Relaxed surfaces of CaPd2Si2 (I4/mmm)

Miller indices refer to the conventional cell with roughly a = 4.2 Å, c = 9.8 Å. A slab's termination, or an adsorbate's site, needn't be the most stable one. Unless it was free, the lattice is the bulk crystal's, which may come from another functional.

A (001) slab with Ca beyond the crystal's formula (3 Ca, 4 Pd and 4 Si atoms), relaxed in r2SCAN:
11
Lattice="4.2046 0 0 0 4.2046 0 0 0 24.8554" pbc="T T F"
Ca 0 0 7.697
Si 2.102 2.102 8.645
Pd 2.102 0 9.967
Pd 0 2.102 9.967
Si 0 0 11.234
Ca 2.102 2.102 12.428
Si 0 0 13.622
Pd 2.102 0 14.888
Pd 0 2.102 14.888
Si 2.102 2.102 16.211
Ca 0 0 17.159

A (001) slab with Pd2Si2 beyond the crystal's formula (2 Ca, 6 Pd and 6 Si atoms), relaxed in r2SCAN:
14
Lattice="4.2046 0 0 0 4.2046 0 0 0 27.3788" pbc="T T F"
Si 0 0 7.66
Pd 2.102 0 8.769
Pd 0 2.102 8.769
Si 2.102 2.102 10.013
Ca 0 0 11.275
Si 2.102 2.102 12.395
Pd 2.102 0 13.689
Pd 0 2.102 13.689
Si 0 0 14.984
Ca 2.102 2.102 16.103
Si 0 0 17.366
Pd 2.102 0 18.609
Pd 0 2.102 18.609
Si 2.102 2.102 19.718

A (001) slab with Pd4Si2 beyond the crystal's formula (4 Ca, 12 Pd and 10 Si atoms), relaxed in r2SCAN:
26
Lattice="5.9462 0 0 0 5.9462 0 0 0 27.3788" pbc="T T F"
Si 0 0 7.78
Pd 1.483 1.482 8.841
Pd 4.463 1.482 8.841
Pd 1.483 4.465 8.841
Pd 4.463 4.465 8.841
Si 2.973 0 9.997
Si 0 2.973 9.989
Ca 0 0 11.229
Ca 2.973 2.973 11.271
Si 2.973 0 12.405
Si 0 2.973 12.405
Pd 1.487 1.49 13.689
Pd 4.46 1.49 13.689
Pd 1.487 4.456 13.689
Pd 4.46 4.456 13.689
Si 0 0 14.974
Si 2.973 2.973 14.973
Ca 2.973 0 16.15
Ca 0 2.973 16.108
Si 0 0 17.382
Si 2.973 2.973 17.389
Pd 1.49 1.482 18.537
Pd 4.456 1.482 18.537
Pd 1.49 4.465 18.537
Pd 4.456 4.465 18.537
Si 2.973 0 19.599

A (001) slab (6 Ca, 12 Pd and 12 Si atoms), relaxed in r2SCAN:
30
Lattice="4.2046 0 0 0 8.4092 0 0 0 29.7731" pbc="T T F"
Ca 0 0 7.78
Si 2.102 2.089 8.776
Si 2.102 6.319 8.77
Pd 0 2.139 9.972
Pd 2.102 4.205 9.956
Pd 0 6.268 9.968
Pd 2.102 8.408 10.031
Si 0 4.205 11.223
Si 0 8.408 11.218
Ca 2.102 2.108 12.46
Ca 2.102 6.3 12.459
Si 0 0.001 13.599
Si 0 4.204 13.611
Pd 2.102 0.004 14.886
Pd 0 2.098 14.887
Pd 2.102 4.2 14.882
Pd 0 6.312 14.891
Si 2.102 2.101 16.174
Si 2.102 6.307 16.163
Ca 0 4.212 17.314
Ca 0 8.403 17.313
Si 2.102 2.104 18.555
Si 2.102 6.307 18.55
Pd 0 2.104 19.742
Pd 2.102 4.243 19.805
Pd 0 6.307 19.817
Pd 2.102 8.372 19.801
Si 0 0.014 20.997
Si 0 4.192 21.003
Ca 2.102 2.103 21.993
